Relaxed structures: AgCd2GaO4

The Ag and Cd atoms of AgCd2GaO4 were arranged in different patterns on the sites that they share. All patterns used one cell of 16 atoms with 6 of these sites, and the atoms and the lattice relaxed.

AgCd2GaO4 (Fmm2), relaxed in r2SCAN (VASP):
{"group": "Fmm2", "cell": {"a": 7.345, "b": 7.345, "c": 8.874}, "sites": [["Ag", "4a", 0, 0, 0.9994], ["Cd", "8b", 0.25, 0.25, 0.2501], ["Ga", "4a", 0, 0, 0.5003], ["O", "8c", 0, 0.209, 0.6175], ["O", "8d", 0.2088, 0, 0.3827]]}

AgCd2GaO4 (Fmm2), relaxed in PBEsol (VASP):
{"group": "Fmm2", "cell": {"a": 7.244, "b": 7.244, "c": 9.018}, "sites": [["Ag", "4a", 0, 0, 0.0002], ["Cd", "8b", 0.25, 0.25, 0.25], ["Ga", "4a", 0, 0, 0.5], ["O", "8c", 0, 0.2111, 0.6165], ["O", "8d", 0.2111, 0, 0.3835]]}

AgCd2GaO4 (C2), relaxed in r2SCAN (VASP):
{"group": "C2", "cell": {"a": 6.871, "b": 10.188, "c": 4.858, "beta": 134.94}, "sites": [["Ag", "2b", 0, 0.7499, 0.5], ["Cd", "2a", 0, 0.9998, 0], ["Cd", "2b", 0, 0.2499, 0.5], ["Ga", "2a", 0, 0.5001, 0], ["O", "4c", 0.2063, 0.3941, 0.4395], ["O", "4c", 0.2334, 0.6061, 0.0269]]}

AgCd2GaO4 (C2), relaxed in PBEsol (VASP):
{"group": "C2", "cell": {"a": 6.849, "b": 10.118, "c": 4.843, "beta": 135.0}, "sites": [["Ag", "2b", 0, 0.75, 0.5], ["Cd", "2a", 0, 0, 0], ["Cd", "2b", 0, 0.25, 0.5], ["Ga", "2a", 0, 0.5, 0], ["O", "4c", 0.2091, 0.393, 0.9771], ["O", "4c", 0.232, 0.607, 0.4411]]}

AgCd2GaO4 (Aem2), relaxed in PBEsol (VASP):
{"group": "Aem2", "cell": {"a": 6.864, "b": 6.849, "c": 10.084}, "sites": [["Ag", "4b", 0.5, 0, 0.0032], ["Cd", "4a", 0, 0, 0.4965], ["Cd", "4c", 0.2758, 0.25, 0.7483], ["Ga", "4c", 0.2359, 0.25, 0.2494], ["O", "4c", 0.0128, 0.25, 0.3599], ["O", "4c", 0.4526, 0.25, 0.3562], ["O", "8d", 0.2328, 0.0284, 0.1433]]}

AgCd2GaO4 (Ama2), relaxed in PBEsol (VASP):
{"group": "Ama2", "cell": {"a": 6.906, "b": 6.817, "c": 10.073}, "sites": [["Ag", "4a", 0, 0, 0.5059], ["Cd", "4a", 0, 0, 0.9976], ["Cd", "4b", 0.25, 0.2596, 0.7541], ["Ga", "4b", 0.25, 0.2591, 0.2487], ["O", "4b", 0.25, 0.0365, 0.1352], ["O", "4b", 0.25, 0.4817, 0.1461], ["O", "8c", 0.0311, 0.2557, 0.3562]]}
